Relaxed structures: Fd-3m Si(100) on Fm-3m NaCl(100)

5 cells of Si(100) on 5 of NaCl(100), with [03-1] along [01-3]; the film is strained by +2.2% and +2.2% in the plane and −1.9% along its normal. The learned potential PET-MAD placed the film on the substrate, for up to three pairs of terminations. DFT then relaxed up to 6 Å on each side of the interface, with the rest of the substrate held and the rest of the film rigid, and the same atoms of each slab alone.

The interface (Cl35H10Na35Si85), relaxed in r2SCAN+rVV10:
165
Lattice="3.9255 7.8509 0 -7.8509 3.9255 0 0 0 56" pbc="T T F"
Cl -1.96 1.96 7.083
Cl -5.885 5.886 7.083
Cl -1.96 5.886 7.083
Cl 1.966 5.886 7.083
Cl -1.96 9.811 7.083
Na -7.848 3.925 7.189
Na -3.922 3.925 7.189
Na 0.003 3.924 7.189
Na -3.922 7.85 7.189
Na 0.003 7.85 7.189
Na -1.952 1.968 9.897
Cl -7.848 3.925 9.928
Cl -3.923 3.925 9.928
Cl 0.002 3.925 9.928
Na -5.877 5.893 9.897
Na -1.952 5.893 9.897
Na 1.974 5.893 9.897
Cl -3.923 7.85 9.928
Cl 0.003 7.85 9.928
Na -1.952 9.819 9.897
Na 0 0 12.695
Cl -1.963 1.963 12.695
Na -3.926 3.925 12.695
Na 0 3.925 12.695
Cl -5.888 5.888 12.695
Cl -1.963 5.888 12.695
Cl 1.963 5.888 12.695
Na -3.925 7.851 12.695
Na 0 7.851 12.695
Cl -1.963 9.814 12.695
Cl 0 0 15.471
Na -1.963 1.963 15.471
Cl -3.926 3.925 15.471
Cl 0 3.925 15.471
Na -5.888 5.888 15.471
Na -1.963 5.888 15.471
Na 1.963 5.888 15.471
Cl -3.925 7.851 15.471
Cl 0 7.851 15.471
Na -1.963 9.814 15.471
Na 0 0 18.247
Cl -1.963 1.963 18.247
Na -3.926 3.925 18.247
Na 0 3.925 18.247
Cl -5.888 5.888 18.247
Cl -1.963 5.888 18.247
Cl 1.963 5.888 18.247
Na -3.925 7.851 18.247
Na 0 7.851 18.247
Cl -1.963 9.814 18.247
Na -1.976 9.792 20.931
Cl -0.013 3.907 21.004
Na -5.9 5.884 21.03
Na -1.974 5.861 20.977
Na 1.952 5.858 21.047
Cl -3.9 7.856 21.04
Na -1.955 1.96 21.1
Cl -3.977 3.87 21.08
Cl -0.005 7.879 21.059
Cl -3.922 11.729 21.08
Cl -1.956 5.903 23.629
Cl -5.995 5.837 23.738
Na -0.028 3.944 23.829
Cl 2.053 5.763 23.783
Na 0.118 7.691 23.832
Cl -2.038 1.994 23.944
Na -3.905 4.03 23.922
Na -3.993 7.672 23.875
Na 3.822 7.858 23.905
Cl -2.099 9.791 24.726
Si -0.366 7.315 26.706
Si -0.537 0.737 26.806
Si -3.589 5.009 26.895
Si -1.793 9.228 26.918
Si -5.003 6.749 27.33
Si 0.615 2.426 27.975
Si -4.754 3.283 28.025
Si -1.639 5.797 28.007
Si 1.44 8.099 28.029
Si -3.893 8.728 27.978
Si -0.453 4.137 29.274
Si 2.69 6.431 29.262
Si -3.521 1.813 29.434
Si -6.019 4.775 29.389
Si -2.777 7.234 29.477
Si 1.115 5.281 30.649
Si -1.968 2.987 30.716
Si -4.426 6.035 30.706
Si -1.2 8.469 30.733
Si -3.666 11.512 30.715
Si -0.851 1.362 32.041
Si -3.207 4.502 32.041
Si -0.066 6.858 32.041
Si -5.562 7.643 32.041
Si -2.421 9.998 32.041
Si 0.719 2.54 33.373
Si -4.777 3.325 33.373
Si -1.636 5.68 33.373
Si 1.504 8.035 33.373
Si -3.992 8.82 33.373
Si -0.459 4.11 34.705
Si -5.954 4.895 34.705
Si 2.682 6.465 34.705
Si -2.814 7.25 34.705
Si 0.326 9.605 34.705
Si -2.029 2.932 36.037
Si 1.112 5.287 36.037
Si -4.384 6.073 36.037
Si -1.244 8.428 36.037
Si -3.599 11.568 36.037
Si -0.851 1.362 37.369
Si -3.207 4.502 37.369
Si -0.066 6.858 37.369
Si -5.562 7.643 37.369
Si -2.421 9.998 37.369
Si 0.719 2.54 38.701
Si -4.777 3.325 38.701
Si -1.636 5.68 38.701
Si 1.504 8.035 38.701
Si -3.992 8.82 38.701
Si -0.459 4.11 40.034
Si -5.954 4.895 40.034
Si 2.682 6.465 40.034
Si -2.814 7.25 40.034
Si 0.326 9.605 40.034
Si -2.029 2.932 41.366
Si 1.112 5.287 41.366
Si -4.384 6.073 41.366
Si -1.244 8.428 41.366
Si -3.599 11.568 41.366
Si -0.851 1.362 42.698
Si -3.207 4.502 42.698
Si -0.066 6.858 42.698
Si -5.562 7.643 42.698
Si -2.421 9.998 42.698
Si 0.717 2.542 44.026
Si -4.778 3.327 44.026
Si -1.638 5.683 44.026
Si 1.502 8.038 44.026
Si -3.993 8.823 44.026
Si -0.459 4.113 45.36
Si -5.955 4.898 45.36
Si 2.681 6.468 45.36
Si -2.815 7.253 45.36
Si 0.326 9.609 45.36
Si -2.031 2.936 46.69
Si 1.109 5.291 46.69
Si -4.387 6.076 46.69
Si -1.246 8.431 46.69
Si -3.601 11.572 46.69
Si -0.85 1.368 47.995
Si -3.205 4.509 47.995
Si -0.065 6.864 47.995
Si -5.56 7.649 47.995
Si -2.42 10.004 47.995
H 0.069 2.058 48.913
H -5.427 2.842 48.913
H 1.383 3.039 48.929
H -4.113 3.824 48.929
H -2.286 5.198 48.913
H -0.972 6.179 48.929
H 0.854 7.553 48.913
H -4.642 8.338 48.913
H 2.168 8.535 48.929
H -3.327 9.32 48.929

The strained slab of Fd-3m Si(100) alone (H10Si85), relaxed in r2SCAN+rVV10:
95
Lattice="3.9255 7.8509 0 -7.8509 3.9255 0 0 0 35.84" pbc="T T F"
Si -0.386 0.644 6.834
Si -3.681 4.974 6.862
Si -1.961 9.355 6.915
Si -5.013 6.746 7.434
Si -0.611 7.564 7.386
Si 0.613 2.385 8.058
Si -4.777 3.244 8.08
Si -1.785 5.652 8.114
Si 1.567 8.111 8.088
Si -3.875 8.699 8.132
Si -0.471 4.07 9.37
Si 2.678 6.381 9.371
Si -3.536 1.784 9.491
Si -6.02 4.727 9.466
Si -2.807 7.185 9.616
Si 1.1 5.222 10.745
Si -1.969 2.914 10.818
Si -4.438 5.957 10.819
Si -1.19 8.416 10.828
Si -3.666 11.461 10.811
Si -0.856 1.296 12.142
Si -3.211 4.437 12.142
Si -0.071 6.792 12.142
Si -5.566 7.577 12.142
Si -2.426 9.932 12.142
Si 0.714 2.474 13.474
Si -4.781 3.259 13.474
Si -1.641 5.614 13.474
Si 1.499 7.97 13.474
Si -3.996 8.755 13.474
Si -0.463 4.044 14.806
Si -5.959 4.829 14.806
Si 2.677 6.399 14.806
Si -2.819 7.185 14.806
Si 0.322 9.54 14.806
Si -2.034 2.867 16.138
Si 1.107 5.222 16.138
Si -4.389 6.007 16.138
Si -1.248 8.362 16.138
Si -3.604 11.503 16.138
Si -0.856 1.296 17.47
Si -3.211 4.437 17.47
Si -0.071 6.792 17.47
Si -5.566 7.577 17.47
Si -2.426 9.932 17.47
Si 0.714 2.474 18.802
Si -4.781 3.259 18.802
Si -1.641 5.614 18.802
Si 1.499 7.97 18.802
Si -3.996 8.755 18.802
Si -0.463 4.044 20.134
Si -5.959 4.829 20.134
Si 2.677 6.399 20.134
Si -2.819 7.185 20.134
Si 0.322 9.54 20.134
Si -2.034 2.867 21.467
Si 1.107 5.222 21.467
Si -4.389 6.007 21.467
Si -1.248 8.362 21.467
Si -3.604 11.503 21.467
Si -0.856 1.296 22.799
Si -3.211 4.437 22.799
Si -0.071 6.792 22.799
Si -5.566 7.577 22.799
Si -2.426 9.932 22.799
Si 0.713 2.477 24.127
Si -4.783 3.262 24.127
Si -1.643 5.617 24.127
Si 1.498 7.972 24.127
Si -3.998 8.757 24.127
Si -0.464 4.047 25.461
Si -5.96 4.832 25.461
Si 2.676 6.403 25.461
Si -2.819 7.188 25.461
Si 0.321 9.543 25.461
Si -2.036 2.87 26.791
Si 1.105 5.225 26.791
Si -4.391 6.011 26.791
Si -1.251 8.366 26.791
Si -3.606 11.506 26.791
Si -0.854 1.302 28.096
Si -3.21 4.443 28.096
Si -0.069 6.798 28.096
Si -5.565 7.583 28.096
Si -2.425 9.938 28.096
H 0.064 1.992 29.014
H -5.431 2.777 29.014
H 1.379 2.974 29.03
H -4.117 3.759 29.03
H -2.291 5.132 29.014
H -0.977 6.114 29.03
H 0.849 7.487 29.014
H -4.646 8.273 29.014
H 2.164 8.469 29.03
H -3.332 9.254 29.03
